Relaxed point defects in SrBi2O4 (C2/m)

Each is one defect in a periodic cell, named by the atoms that it adds and removes. Nearby atoms may have rearranged, and its site needn't be the most stable one. Unless it was free, the lattice is the bulk crystal's, which may come from another functional.

Sn in place of one Bi atom (Bi15O32SnSr8, atomic moments summing to 0.7 μB), loosely relaxed in HSE06:
56
Lattice="0.4813 -8.6559 -5.9718 -0.4813 -8.6559 5.9718 -9.1273 -2.164 -6.1495" pbc="T T T"
Sr -3.943 -8.644 -7.617
Bi -7.152 -15.149 -7.195
Bi -7.141 -10.828 -7.197
Bi -7.155 -6.485 -7.2
O -5.141 -10.825 -6.967
O -5.154 -6.5 -6.961
O -7.368 -8.664 -6.554
O -7.371 -12.989 -6.546
O -7.318 -4.334 -6.537
O -1.275 -10.818 -5.492
O -3.484 -12.98 -5.181
O -3.48 -8.66 -5.186
O -7.496 -15.149 -5.065
O -7.475 -10.825 -5.066
O -7.501 -6.498 -5.071
O -7.5 -2.167 -5.069
Bi -1.488 -8.646 -4.908
Bi -7.809 -17.315 -4.461
Sr -4.712 -15.149 -4.524
Bi -7.817 -12.985 -4.451
Sr -4.715 -10.822 -4.525
Bi -7.8 -8.661 -4.463
Sr -4.707 -6.49 -4.531
Bi -7.802 -4.331 -4.461
O -5.961 -17.315 -3.611
O -5.97 -12.991 -3.596
O -5.953 -8.649 -3.611
O -5.961 -4.335 -3.594
O -3.155 -15.17 -2.56
O -3.166 -10.822 -2.563
O -3.153 -6.468 -2.563
O -3.149 -2.162 -2.566
Bi -1.313 -15.162 -1.697
Bi -1.317 -10.819 -1.718
Bi -1.312 -6.477 -1.697
Sr -4.422 -12.985 -1.638
Sr -4.412 -8.657 -1.642
Sr -4.419 -4.343 -1.643
Sn -1.49 -2.163 -1.543
Bi -7.637 -10.832 -1.227
O -1.565 -17.375 -1.07
O -1.608 -12.992 -1.105
O -1.614 -8.644 -1.106
O -1.571 -4.262 -1.07
O -5.637 -10.813 -0.988
O -5.634 -6.498 -0.983
O -7.865 -8.659 -0.581
O -1.791 -15.158 0.373
O -1.78 -10.817 0.363
O -1.789 -6.475 0.373
O -3.97 -12.975 0.79
O -3.97 -8.66 0.791
Bi -1.972 -12.971 1.029
Bi -1.973 -8.664 1.029
Bi -1.971 -4.335 1.065
Sr -5.193 -10.819 1.444

Sn in place of one Bi atom (Bi15O32SnSr8, charge -1), loosely relaxed in HSE06:
56
Lattice="0.4813 -8.6559 -5.9718 -0.4813 -8.6559 5.9718 -9.1273 -2.164 -6.1495" pbc="T T T"
Sr -3.893 -8.704 -7.619
Bi -7.129 -15.152 -7.204
Bi -7.157 -10.822 -7.199
Bi -7.128 -6.47 -7.196
O -5.131 -6.555 -6.954
O -5.168 -10.819 -6.922
O -7.387 -12.99 -6.564
O -7.397 -8.654 -6.554
O -7.057 -4.336 -6.459
O -1.262 -10.818 -5.639
O -3.514 -12.964 -5.151
O -3.501 -8.679 -5.158
O -7.486 -15.157 -5.075
O -7.512 -10.821 -5.069
O -7.497 -6.498 -5.066
O -7.501 -2.168 -5.074
Bi -1.49 -8.704 -4.966
Bi -7.816 -17.318 -4.471
Sr -4.711 -15.139 -4.495
Bi -7.869 -12.993 -4.46
Sr -4.74 -10.821 -4.491
Bi -7.837 -8.654 -4.465
Sr -4.697 -6.507 -4.513
Bi -7.777 -4.33 -4.453
O -5.972 -17.327 -3.605
O -6.028 -12.988 -3.563
O -5.99 -8.647 -3.598
O -5.968 -4.33 -3.532
O -3.171 -10.823 -2.562
O -3.169 -6.494 -2.552
O -3.175 -2.164 -2.566
O -3.174 -15.136 -2.548
Sn -1.343 -2.165 -1.766
Bi -1.327 -15.169 -1.692
Bi -1.325 -10.822 -1.713
Bi -1.32 -6.461 -1.692
Sr -4.44 -12.993 -1.628
Sr -4.4 -8.642 -1.644
Sr -4.368 -4.289 -1.635
Bi -7.608 -10.855 -1.23
O -1.685 -17.3 -1.11
O -1.648 -12.978 -1.091
O -1.639 -8.656 -1.096
O -1.688 -4.334 -1.104
O -5.608 -10.778 -0.99
O -5.619 -6.487 -0.961
O -7.844 -8.669 -0.587
O -1.748 -15.139 0.402
O -1.788 -10.816 0.367
O -1.747 -6.49 0.401
O -3.981 -12.995 0.798
O -3.97 -8.637 0.797
Bi -1.976 -12.972 1.05
Bi -1.968 -8.661 1.048
Bi -1.983 -4.276 1.011
Sr -5.165 -10.816 1.463

W in place of one Bi atom (Bi15O32Sr8W, charge +3), loosely relaxed in r2SCAN+rVV10:
56
Lattice="0.4813 -8.6559 -5.9718 -0.4813 -8.6559 5.9718 -9.1273 -2.164 -6.1495" pbc="T T T"
Sr -3.863 -8.612 -7.582
Bi -6.93 -6.524 -7.541
Bi -7.057 -15.171 -7.203
Bi -6.919 -10.842 -7.233
O -4.957 -6.436 -7.103
O -4.907 -10.803 -6.943
O -1.151 -8.934 -6.898
O -6.998 -8.571 -6.65
O -6.933 -13.012 -6.468
O -1.383 -10.821 -5.351
O -7.374 -6.1 -5.445
O -7.393 -2.588 -5.401
O -7.603 -15.269 -5.078
O -7.403 -10.727 -5.087
O -3.568 -8.614 -5.104
O -3.701 -12.973 -4.865
Bi -7.77 -8.561 -4.66
Bi -1.598 -8.628 -4.695
Bi -7.833 -17.426 -4.572
Sr -4.692 -6.405 -4.579
Bi -7.932 -12.977 -4.53
Sr -4.765 -15.247 -4.406
Sr -4.738 -10.709 -4.445
Bi -7.83 -4.362 -4.286
O -6.068 -17.403 -3.52
O -6.08 -8.528 -3.51
O -5.981 -4.337 -3.427
O -6.383 -13.104 -3.171
O -2.941 -10.762 -2.667
O -2.942 -15.199 -2.641
O -3.102 -6.439 -2.593
O -2.723 -2.124 -2.623
Sr -4.233 -12.965 -1.743
Bi -1.192 -15.167 -1.582
Bi -1.197 -10.75 -1.593
Sr -4.335 -8.619 -1.606
Bi -1.337 -6.417 -1.571
Bi -7.465 -10.783 -1.507
Sr -4.484 -4.458 -1.433
W -1.527 -2.182 -1.291
O -1.503 -13.015 -1.058
O -5.481 -10.85 -1.126
O -1.588 -8.561 -1.014
O -5.555 -6.597 -0.859
O -1.817 -4.061 -0.908
O -7.655 -8.783 -0.634
O -1.844 -15.221 0.437
O -1.901 -10.791 0.419
O -2.047 -6.388 0.432
O -3.976 -12.963 0.746
O -4.031 -8.702 0.903
Bi -1.978 -12.961 1.094
Bi -2.025 -8.621 1.152
Bi -2.171 -4.357 1.333
Sr -5.171 -10.881 1.383
O -0.337 -10.916 4.106

W in place of one Bi atom (Bi15O32Sr8W, charge +1), loosely relaxed in r2SCAN+rVV10:
56
Lattice="0.4813 -8.6559 -5.9718 -0.4813 -8.6559 5.9718 -9.1273 -2.164 -6.1495" pbc="T T T"
Bi -7.001 -15.147 -7.38
Sr -4.205 -8.45 -7.412
Bi -6.978 -10.902 -7.291
O -4.959 -10.785 -6.935
O -1.496 -8.885 -6.922
Bi -7.211 -6.265 -6.863
O -5.161 -6.274 -6.792
O -6.878 -13.033 -6.571
O -7.137 -8.643 -6.518
O -1.453 -10.777 -5.409
O -7.269 -15.236 -5.204
O -7.502 -10.923 -5.187
O -3.523 -13.026 -5.098
O -3.775 -8.593 -4.867
O -7.325 -6.669 -4.684
Bi -7.713 -17.359 -4.558
Sr -4.672 -15.246 -4.602
Bi -1.759 -8.632 -4.629
Bi -7.743 -13.103 -4.539
Sr -4.784 -10.921 -4.466
Bi -7.904 -8.784 -4.514
Bi -7.78 -4.176 -4.529
Sr -4.722 -6.273 -4.365
O -5.877 -17.336 -3.623
O -5.999 -12.974 -3.453
O -5.958 -4.187 -3.483
O -6.324 -9.221 -3.167
O -2.826 -10.767 -2.752
O -2.883 -6.459 -2.64
O -2.928 -2.242 -2.605
O -3.192 -15.201 -2.538
Bi -1.081 -10.867 -1.655
Sr -4.203 -8.708 -1.737
Bi -1.368 -15.277 -1.605
Sr -4.29 -13.011 -1.628
Bi -7.324 -10.606 -1.552
Bi -1.114 -6.436 -1.604
Sr -4.436 -4.353 -1.566
W -1.65 -2.092 -1.37
O -5.449 -6.608 -1.225
O -1.538 -13.082 -1.083
O -1.375 -8.602 -1.092
O -5.369 -10.832 -1.021
O -1.567 -3.995 -0.957
O -7.797 -8.657 -0.73
O -1.97 -15.242 0.432
O -1.78 -10.833 0.386
O -1.78 -6.375 0.409
O -7.758 -10.801 0.728
O -3.869 -8.663 0.714
O -3.925 -12.93 0.869
Bi -1.873 -8.685 1.048
Bi -1.921 -13.009 1.09
Bi -2.024 -4.298 1.239
Sr -5.16 -10.774 1.416
O -0.572 -10.558 3.83

W in place of one Bi atom (Bi15O32Sr8W, charge -1), loosely relaxed in r2SCAN+rVV10:
56
Lattice="0.4813 -8.6559 -5.9718 -0.4813 -8.6559 5.9718 -9.1273 -2.164 -6.1495" pbc="T T T"
Sr -3.918 -8.6 -7.517
Bi -7.045 -10.807 -7.263
Bi -7.153 -15.154 -7.24
Bi -7.158 -6.445 -7.238
O -5.029 -10.804 -6.967
O -5.142 -6.511 -6.952
O -7.346 -12.974 -6.6
O -7.26 -8.648 -6.59
O -7.062 -4.319 -6.483
O -0.895 -10.852 -5.513
O -7.526 -15.135 -5.091
O -3.492 -12.982 -5.096
O -7.383 -10.814 -5.112
O -7.56 -6.487 -5.104
O -7.445 -2.149 -5.078
O -3.401 -8.589 -5.041
Bi -1.356 -8.468 -4.658
Bi -7.835 -17.311 -4.471
Sr -4.742 -15.16 -4.476
Bi -7.861 -12.956 -4.492
Sr -4.684 -10.782 -4.492
Bi -7.822 -8.667 -4.515
Sr -4.746 -6.467 -4.497
Bi -7.833 -4.309 -4.477
O -5.977 -17.321 -3.561
O -6.025 -12.99 -3.551
O -5.988 -8.612 -3.576
O -5.999 -4.325 -3.506
O -2.974 -2.264 -2.781
O -3.221 -15.166 -2.498
O -3.165 -10.837 -2.546
O -3.3 -6.418 -2.472
Bi -1.311 -6.633 -1.929
Bi -1.304 -15.185 -1.782
Bi -1.29 -10.838 -1.734
Sr -4.43 -12.984 -1.632
Sr -4.377 -8.63 -1.631
Sr -4.423 -4.385 -1.583
W -1.743 -2.135 -1.429
Bi -7.619 -10.853 -1.265
O -1.575 -13.045 -1.151
O -1.812 -4.082 -1.154
O -1.627 -8.666 -1.09
O -5.603 -10.765 -1.019
O -5.643 -6.521 -0.925
O -7.898 -8.66 -0.616
O -1.65 -15.184 0.337
O -1.735 -10.862 0.36
O -1.74 -6.49 0.445
O -3.965 -12.997 0.781
O -3.971 -8.66 0.839
Bi -1.945 -12.964 1.049
Bi -1.936 -4.403 1.04
Bi -1.947 -8.626 1.09
Sr -5.225 -10.826 1.428
O -2.137 -8.92 4.611

W in place of one Bi atom (Bi15O32Sr8W, atomic moments summing to 0.8 μB), loosely relaxed in r2SCAN+rVV10:
56
Lattice="0.4813 -8.6559 -5.9718 -0.4813 -8.6559 5.9718 -9.1273 -2.164 -6.1495" pbc="T T T"
O -7.886 -11.013 -8.665
Sr -3.846 -8.579 -7.677
Bi -7.185 -15.093 -7.256
Bi -7.203 -6.542 -7.17
O -5.388 -10.953 -6.955
W -7.175 -10.74 -7.049
O -5.166 -6.516 -6.999
O -7.377 -4.379 -6.605
O -7.586 -9.074 -6.549
O -7.953 -11.895 -5.929
O -1.348 -10.842 -5.522
O -3.536 -12.994 -5.204
O -3.534 -8.678 -5.234
O -7.403 -2.155 -5.145
O -7.448 -6.573 -4.975
O -7.454 -15.06 -4.899
Bi -1.536 -8.672 -4.851
Sr -4.735 -15.138 -4.534
Sr -4.581 -10.832 -4.473
Sr -4.739 -6.553 -4.514
Bi -7.823 -17.338 -4.4
Bi -7.816 -4.261 -4.418
Bi -7.88 -13.28 -3.82
Bi -7.851 -8.34 -3.797
O -5.956 -17.338 -3.557
O -5.857 -8.846 -3.555
O -5.949 -4.353 -3.586
O -5.904 -12.818 -3.542
O -3.123 -15.116 -2.563
O -3.012 -10.838 -2.607
O -3.094 -6.541 -2.609
O -3.257 -2.185 -2.443
Sr -4.325 -4.44 -1.696
Bi -1.28 -15.149 -1.628
Sr -4.339 -12.993 -1.583
Bi -1.222 -10.807 -1.569
Sr -4.328 -8.672 -1.567
Bi -1.264 -6.54 -1.643
Bi -1.361 -2.178 -1.637
Bi -7.539 -10.816 -1.261
O -1.636 -17.32 -1.034
O -1.61 -13 -1.003
O -5.534 -10.826 -0.958
O -1.69 -8.673 -1.018
O -5.623 -6.521 -1.047
O -1.631 -4.355 -1.047
O -7.886 -8.55 -0.57
O -1.908 -6.506 0.41
O -1.803 -15.165 0.455
O -1.958 -10.839 0.46
O -4.005 -13.05 0.881
O -4 -8.64 0.929
Bi -1.994 -13.008 1.136
Bi -1.971 -8.655 1.133
Bi -2.014 -4.365 1.103
Sr -5.187 -10.835 1.489

W in place of one Bi atom (Bi15O32Sr8W, charge +2, atomic moments summing to 0.8 μB), loosely relaxed in r2SCAN+rVV10:
56
Lattice="0.4813 -8.6559 -5.9718 -0.4813 -8.6559 5.9718 -9.1273 -2.164 -6.1495" pbc="T T T"
Sr -3.845 -8.628 -7.593
Bi -6.988 -6.505 -7.52
Bi -7.091 -15.169 -7.17
Bi -6.964 -10.829 -7.204
O -5 -6.447 -7.111
O -4.951 -10.795 -6.922
O -7.088 -8.566 -6.641
O -7.012 -13.005 -6.46
O -1.42 -10.821 -5.405
O -7.381 -6.103 -5.409
O -7.423 -2.58 -5.356
O -3.525 -8.595 -5.125
O -7.603 -15.269 -5.04
O -7.408 -10.724 -5.046
O -3.675 -12.989 -4.873
Bi -1.532 -8.614 -4.762
Bi -7.774 -8.548 -4.619
Sr -4.688 -6.417 -4.586
Bi -7.842 -17.447 -4.547
Bi -7.948 -12.974 -4.491
Sr -4.782 -15.238 -4.39
Sr -4.708 -10.698 -4.448
Bi -7.844 -4.366 -4.25
O -6.03 -8.491 -3.552
O -6.05 -17.454 -3.541
O -5.976 -4.332 -3.43
O -6.36 -13.11 -3.189
O -2.982 -15.208 -2.626
O -3.003 -10.756 -2.623
O -3.155 -6.435 -2.571
O -2.779 -2.126 -2.56
O -9.315 -13.066 -1.884
Sr -4.238 -12.971 -1.743
Bi -1.193 -15.183 -1.625
Bi -1.222 -10.745 -1.611
Sr -4.355 -8.615 -1.598
Bi -1.348 -6.404 -1.61
Bi -7.525 -10.815 -1.479
Sr -4.467 -4.438 -1.439
W -1.464 -2.188 -1.303
O -1.515 -13.005 -1.063
O -5.532 -10.866 -1.106
O -1.556 -17.516 -0.984
O -1.608 -8.57 -1.008
O -1.745 -4.138 -0.951
O -5.583 -6.58 -0.842
O -7.712 -8.791 -0.63
O -1.781 -15.197 0.435
O -1.88 -10.79 0.424
O -1.99 -6.412 0.443
O -3.975 -12.969 0.741
O -4.037 -8.694 0.9
Bi -1.972 -12.961 1.083
Bi -2.028 -8.619 1.151
Bi -2.124 -4.373 1.283
Sr -5.163 -10.88 1.404

W in place of one Bi atom (Bi15O32Sr8W, charge +3), loosely relaxed in HSE06:
56
Lattice="0.4813 -8.6559 -5.9718 -0.4813 -8.6559 5.9718 -9.1273 -2.164 -6.1495" pbc="T T T"
Sr -3.885 -8.61 -7.574
Bi -6.956 -6.534 -7.483
Bi -7.075 -15.171 -7.164
Bi -6.938 -10.842 -7.202
O -4.992 -6.445 -7.074
O -4.94 -10.802 -6.929
O -1.151 -8.936 -6.906
O -7.065 -8.562 -6.642
O -7.002 -13.008 -6.484
O -1.346 -10.822 -5.353
O -7.389 -6.087 -5.416
O -7.416 -2.604 -5.368
O -7.601 -15.267 -5.063
O -7.398 -10.723 -5.08
O -3.526 -8.612 -5.122
O -3.659 -12.978 -4.894
Bi -1.562 -8.613 -4.739
Bi -7.749 -8.581 -4.63
Sr -4.662 -6.403 -4.571
Bi -7.816 -17.401 -4.541
Bi -7.896 -12.976 -4.508
Sr -4.712 -10.711 -4.45
Sr -4.741 -15.249 -4.411
Bi -7.802 -4.365 -4.243
O -6.039 -17.409 -3.55
O -6.042 -8.519 -3.548
O -5.946 -4.335 -3.443
O -6.315 -13.097 -3.231
O -2.981 -15.202 -2.609
O -3.006 -10.758 -2.626
O -3.132 -6.44 -2.555
O -2.747 -2.127 -2.601
Sr -4.261 -12.963 -1.733
Bi -1.218 -15.156 -1.611
Bi -1.238 -10.75 -1.638
Sr -4.356 -8.618 -1.603
Bi -1.35 -6.424 -1.593
Bi -7.499 -10.78 -1.448
Sr -4.506 -4.461 -1.433
W -1.537 -2.185 -1.293
O -1.503 -13.015 -1.091
O -5.527 -10.84 -1.092
O -1.579 -8.561 -1.043
O -1.831 -4.065 -0.906
O -5.585 -6.593 -0.845
O -7.714 -8.792 -0.614
O -1.797 -15.214 0.416
O -1.846 -10.792 0.389
O -1.99 -6.398 0.421
O -3.948 -12.957 0.733
O -3.993 -8.705 0.877
Bi -1.956 -12.949 1.045
Bi -1.997 -8.638 1.106
Bi -2.14 -4.371 1.295
Sr -5.149 -10.878 1.386
O -0.364 -10.925 4.092

W in place of one Bi atom (Bi15O32Sr8W, charge +2, atomic moments summing to 0.9 μB), loosely relaxed in HSE06:
56
Lattice="0.4813 -8.6559 -5.9718 -0.4813 -8.6559 5.9718 -9.1273 -2.164 -6.1495" pbc="T T T"
Sr -3.843 -8.63 -7.587
Bi -7.03 -6.565 -7.411
Bi -7.092 -15.13 -7.174
Bi -6.999 -10.844 -7.21
O -5.062 -6.454 -7.013
O -5.009 -10.81 -6.929
O -7.213 -8.561 -6.604
O -7.197 -12.988 -6.53
O -1.304 -10.824 -5.402
O -7.434 -6.099 -5.358
O -7.533 -2.579 -5.313
O -7.593 -15.229 -5.063
O -7.436 -10.732 -5.081
O -3.489 -8.623 -5.135
O -3.537 -12.996 -5.009
Bi -1.502 -8.6 -4.814
Bi -7.78 -8.632 -4.552
Bi -7.833 -17.342 -4.507
Bi -7.875 -12.967 -4.461
Sr -4.678 -10.774 -4.471
Sr -4.671 -6.444 -4.54
Sr -4.728 -15.174 -4.42
Bi -7.853 -4.363 -4.208
O -6.009 -8.564 -3.568
O -6.043 -17.377 -3.542
O -6.111 -13.043 -3.446
O -5.99 -4.316 -3.424
O -3.062 -15.214 -2.562
O -3.13 -10.775 -2.536
O -3.163 -6.459 -2.526
O -2.865 -2.145 -2.485
O -9.317 -13.038 -1.933
Bi -1.249 -15.184 -1.654
Sr -4.293 -12.969 -1.668
Bi -1.299 -10.776 -1.66
Bi -1.328 -6.442 -1.656
Sr -4.38 -8.635 -1.584
Sr -4.385 -4.401 -1.513
Bi -7.572 -10.77 -1.376
W -1.448 -2.175 -1.317
O -1.583 -13.009 -1.083
O -1.616 -8.603 -1.05
O -1.585 -17.488 -1.006
O -5.607 -10.879 -0.969
O -1.692 -4.166 -0.994
O -5.6 -6.521 -0.865
O -7.752 -8.772 -0.586
O -1.754 -15.189 0.407
O -1.803 -10.806 0.406
O -1.818 -6.441 0.414
O -3.952 -12.967 0.812
O -3.983 -8.685 0.881
Bi -1.945 -12.958 1.058
Bi -1.977 -8.652 1.095
Bi -2.015 -4.386 1.186
Sr -5.138 -10.86 1.462

W in place of one Bi atom (Bi15O32Sr8W, charge +1), loosely relaxed in HSE06:
56
Lattice="0.4813 -8.6559 -5.9718 -0.4813 -8.6559 5.9718 -9.1273 -2.164 -6.1495" pbc="T T T"
Sr -4.247 -8.446 -7.401
Bi -7.018 -15.146 -7.343
Bi -7.008 -10.887 -7.243
O -4.996 -10.785 -6.916
O -1.508 -8.885 -6.918
Bi -7.239 -6.26 -6.799
O -5.198 -6.271 -6.781
O -6.926 -13.033 -6.565
O -7.154 -8.656 -6.484
O -1.434 -10.774 -5.407
O -7.264 -15.24 -5.188
O -7.511 -10.935 -5.16
O -3.496 -13.035 -5.114
O -3.746 -8.581 -4.884
Bi -1.74 -8.617 -4.673
O -7.317 -6.683 -4.655
Bi -7.688 -17.359 -4.555
Sr -4.651 -15.254 -4.606
Bi -7.723 -13.106 -4.527
Sr -4.765 -10.921 -4.464
Bi -7.884 -8.793 -4.486
Bi -7.729 -4.17 -4.533
Sr -4.699 -6.256 -4.381
O -5.858 -17.342 -3.64
O -5.967 -12.982 -3.49
O -5.91 -4.178 -3.518
O -6.305 -9.231 -3.171
O -2.887 -10.781 -2.708
O -2.92 -6.444 -2.606
O -2.941 -2.242 -2.587
O -3.223 -15.202 -2.51
Bi -1.119 -10.871 -1.694
Sr -4.222 -8.701 -1.73
Bi -1.395 -15.277 -1.625
Sr -4.32 -13.007 -1.629
Bi -1.141 -6.44 -1.627
Sr -4.468 -4.355 -1.557
Bi -7.342 -10.602 -1.525
W -1.662 -2.092 -1.369
O -5.479 -6.6 -1.205
O -1.538 -13.086 -1.114
O -1.375 -8.6 -1.123
O -5.399 -10.826 -1.001
O -1.583 -3.991 -0.957
O -7.799 -8.661 -0.718
O -1.926 -15.239 0.417
O -1.725 -10.832 0.353
O -1.744 -6.379 0.39
O -7.761 -10.797 0.725
O -3.832 -8.664 0.701
O -3.885 -12.926 0.839
Bi -1.891 -12.999 1.042
Bi -1.844 -8.693 1.002
Bi -2.008 -4.314 1.2
Sr -5.133 -10.775 1.414
O -0.585 -10.563 3.844

W in place of one Bi atom (Bi15O32Sr8W, atomic moments summing to 0.9 μB), loosely relaxed in HSE06:
56
Lattice="0.4813 -8.6559 -5.9718 -0.4813 -8.6559 5.9718 -9.1273 -2.164 -6.1495" pbc="T T T"
Sr -4.001 -8.605 -7.585
Bi -7.172 -15.164 -7.209
Bi -7.114 -10.826 -7.231
Bi -7.184 -6.435 -7.207
O -5.101 -10.818 -6.992
O -5.175 -6.525 -6.965
O -7.355 -12.991 -6.581
O -7.374 -8.656 -6.589
O -7.071 -4.326 -6.456
O -1.038 -10.826 -5.45
O -3.495 -8.665 -5.152
O -7.52 -15.154 -5.08
O -3.516 -12.984 -5.13
O -7.434 -10.822 -5.098
O -7.551 -6.496 -5.083
O -7.529 -2.163 -5.073
Bi -1.496 -8.639 -4.889
Bi -7.847 -17.314 -4.47
Sr -4.745 -15.172 -4.499
Bi -7.861 -12.98 -4.48
Sr -4.755 -10.82 -4.518
Bi -7.817 -8.665 -4.498
Sr -4.719 -6.468 -4.532
Bi -7.797 -4.331 -4.449
O -5.979 -17.332 -3.637
O -6.03 -13.007 -3.573
O -5.973 -8.614 -3.633
O -5.959 -4.334 -3.549
O -2.988 -2.173 -2.736
O -3.184 -10.834 -2.575
O -3.185 -15.185 -2.534
O -3.176 -6.447 -2.545
Bi -1.32 -10.824 -1.775
Bi -1.323 -15.176 -1.716
Sr -4.425 -8.653 -1.656
Bi -1.321 -6.46 -1.713
Sr -4.478 -12.98 -1.638
Sr -4.474 -4.4 -1.593
W -1.77 -2.171 -1.421
Bi -7.673 -10.866 -1.239
O -1.606 -8.621 -1.151
O -1.652 -17.513 -1.09
O -1.584 -13.02 -1.145
O -1.678 -4.144 -1.077
O -5.663 -10.76 -1.021
O -5.652 -6.531 -0.956
O -7.943 -8.67 -0.598
O -1.777 -10.82 0.303
O -1.781 -15.205 0.35
O -1.782 -6.438 0.354
O -3.958 -12.957 0.775
O -3.954 -8.677 0.792
Bi -1.956 -12.938 1.013
Bi -1.953 -8.697 1.011
Bi -1.994 -4.352 1.094
Sr -5.252 -10.821 1.4

W in place of one Bi atom (Bi15O32Sr8W, charge -1), loosely relaxed in HSE06:
56
Lattice="0.4813 -8.6559 -5.9718 -0.4813 -8.6559 5.9718 -9.1273 -2.164 -6.1495" pbc="T T T"
Sr -3.928 -8.587 -7.516
Bi -7.189 -15.143 -7.174
Bi -7.07 -10.799 -7.199
Bi -7.173 -6.455 -7.182
O -5.061 -10.798 -6.962
O -5.166 -6.51 -6.948
O -7.347 -12.969 -6.553
O -7.242 -8.65 -6.539
O -7.081 -4.321 -6.455
O -7.567 -15.133 -5.053
O -3.465 -12.974 -5.092
O -7.397 -10.81 -5.073
O -3.359 -8.577 -5.07
O -7.55 -6.491 -5.064
O -7.421 -2.147 -5.022
Bi -1.334 -8.412 -4.677
Sr -4.699 -15.151 -4.483
Bi -7.832 -12.949 -4.453
Sr -4.648 -10.78 -4.503
Bi -7.78 -8.664 -4.475
Sr -4.712 -6.47 -4.505
Bi -7.8 -4.314 -4.45
Bi -7.802 -17.305 -4.44
O -5.949 -17.29 -3.584
O -5.985 -12.996 -3.589
O -5.939 -8.618 -3.607
O -5.964 -4.34 -3.539
O -3.002 -2.316 -2.765
O -3.228 -15.166 -2.481
O -3.203 -10.835 -2.51
O -3.349 -6.457 -2.449
Bi -1.361 -6.68 -1.993
Bi -1.319 -15.167 -1.812
Bi -1.32 -10.838 -1.766
Sr -4.454 -12.976 -1.636
Sr -4.427 -8.641 -1.605
Sr -4.437 -4.393 -1.578
W -1.74 -2.124 -1.457
O -1.562 -13.032 -1.184
Bi -7.65 -10.853 -1.191
O -1.871 -4.086 -1.175
O -1.634 -8.671 -1.112
O -5.645 -10.769 -0.997
O -5.686 -6.515 -0.906
O -7.892 -8.655 -0.567
O -1.689 -15.178 0.271
O -1.711 -10.868 0.316
O -1.335 -2.202 0.362
O -1.788 -6.515 0.5
O -3.936 -12.982 0.761
O -3.952 -8.67 0.84
Bi -1.93 -12.938 0.999
Bi -1.916 -4.417 0.962
Bi -1.941 -8.617 1.057
Sr -5.216 -10.831 1.438
O -2.079 -8.935 4.447

Ru in place of one Bi atom (Bi15O32RuSr8, charge -1, atomic moments summing to 1.9 μB), loosely relaxed in r2SCAN+rVV10:
56
Lattice="0.4813 -8.6559 -5.9718 -0.4813 -8.6559 5.9718 -9.1273 -2.164 -6.1495" pbc="T T T"
Sr -3.875 -8.683 -7.608
Bi -7.112 -15.151 -7.265
Bi -7.106 -10.819 -7.27
Bi -7.134 -6.441 -7.247
O -5.091 -10.815 -6.972
O -5.118 -6.562 -6.988
O -7.381 -12.982 -6.6
O -7.381 -8.654 -6.607
O -6.999 -4.33 -6.464
O -0.825 -10.822 -5.373
O -7.484 -15.143 -5.11
O -3.543 -12.937 -5.096
O -7.461 -10.823 -5.111
O -3.531 -8.708 -5.104
O -7.514 -6.498 -5.103
O -7.513 -2.158 -5.106
Bi -1.502 -8.676 -4.863
Bi -7.838 -17.309 -4.496
Sr -4.739 -15.148 -4.503
Bi -7.898 -12.988 -4.497
Sr -4.789 -10.819 -4.487
Bi -7.864 -8.657 -4.508
Sr -4.732 -6.485 -4.526
Bi -7.811 -4.326 -4.461
O -5.986 -17.334 -3.597
O -6.027 -8.62 -3.58
O -6.072 -13.003 -3.54
O -5.961 -4.324 -3.512
O -2.94 -2.176 -2.874
O -3.154 -15.164 -2.567
O -3.149 -10.832 -2.59
O -3.147 -6.463 -2.58
Bi -1.305 -15.208 -1.664
Sr -4.421 -12.997 -1.656
Bi -1.29 -10.828 -1.726
Sr -4.372 -8.637 -1.674
Bi -1.298 -6.431 -1.669
Sr -4.348 -4.309 -1.626
Ru -1.785 -2.167 -1.362
Bi -7.626 -10.873 -1.279
O -1.753 -17.42 -1.06
O -1.592 -13.012 -1.072
O -5.605 -10.768 -1.058
O -1.601 -8.634 -1.08
O -1.748 -4.225 -1.055
O -5.587 -6.482 -0.979
O -7.852 -8.662 -0.628
O -1.783 -15.182 0.425
O -1.822 -10.821 0.351
O -1.79 -6.46 0.42
O -4.011 -12.998 0.763
O -4.009 -8.64 0.776
Bi -2.009 -12.936 1.099
Bi -2.006 -8.703 1.095
Bi -1.992 -4.311 1.11
Sr -5.215 -10.827 1.411

Ru in place of one Bi atom (Bi15O32RuSr8, charge +1, atomic moments summing to 1.8 μB), loosely relaxed in r2SCAN+rVV10:
56
Lattice="0.4813 -8.6559 -5.9718 -0.4813 -8.6559 5.9718 -9.1273 -2.164 -6.1495" pbc="T T T"
Sr -4.022 -8.509 -7.615
Bi -7.127 -15.134 -7.274
Bi -7.023 -10.829 -7.326
Bi -7.28 -6.485 -7.269
O -4.982 -10.818 -7.158
O -5.246 -6.344 -6.972
O -8.184 -4.332 -6.68
O -7.231 -12.974 -6.617
O -7.248 -8.638 -6.627
O -1.23 -10.818 -5.361
O -3.419 -12.993 -5.257
O -7.298 -10.806 -5.168
O -3.445 -8.63 -5.248
O -7.495 -15.129 -5.131
O -7.523 -6.454 -5.119
O -7.576 -2.211 -5.08
Bi -1.458 -8.562 -4.824
Sr -4.695 -15.14 -4.559
Sr -4.62 -10.829 -4.616
Bi -7.869 -17.269 -4.5
Bi -7.741 -12.942 -4.513
Bi -7.743 -8.692 -4.527
Sr -4.74 -6.465 -4.541
Bi -7.985 -4.353 -4.428
O -5.88 -13.002 -3.666
O -6.025 -17.304 -3.607
O -5.902 -8.625 -3.64
O -6.07 -4.338 -3.627
O -3.136 -15.247 -2.557
O -3.101 -6.412 -2.581
O -3.205 -10.81 -2.543
O -2.505 -2.156 -2.397
Bi -1.279 -15.14 -1.681
Bi -1.325 -10.823 -1.713
Bi -1.268 -6.523 -1.668
Sr -4.386 -4.403 -1.689
Sr -4.406 -12.951 -1.628
Sr -4.454 -8.731 -1.613
Bi -7.825 -10.827 -1.269
Ru -1.184 -2.162 -1.205
O -1.653 -12.997 -1.076
O -1.66 -8.658 -1.072
O -5.79 -10.953 -0.957
O -5.594 -6.519 -1.035
O -1.2 -4.212 -0.925
O -7.876 -8.67 -0.623
O -1.835 -15.151 0.38
O -1.745 -10.826 0.394
O -1.849 -6.498 0.389
O -4 -12.899 0.897
O -4.014 -8.757 0.865
Bi -1.977 -12.946 1.101
Bi -1.995 -8.709 1.1
Bi -1.914 -4.424 1.135
Sr -5.366 -10.834 1.44
O -1.654 -8.776 5.066
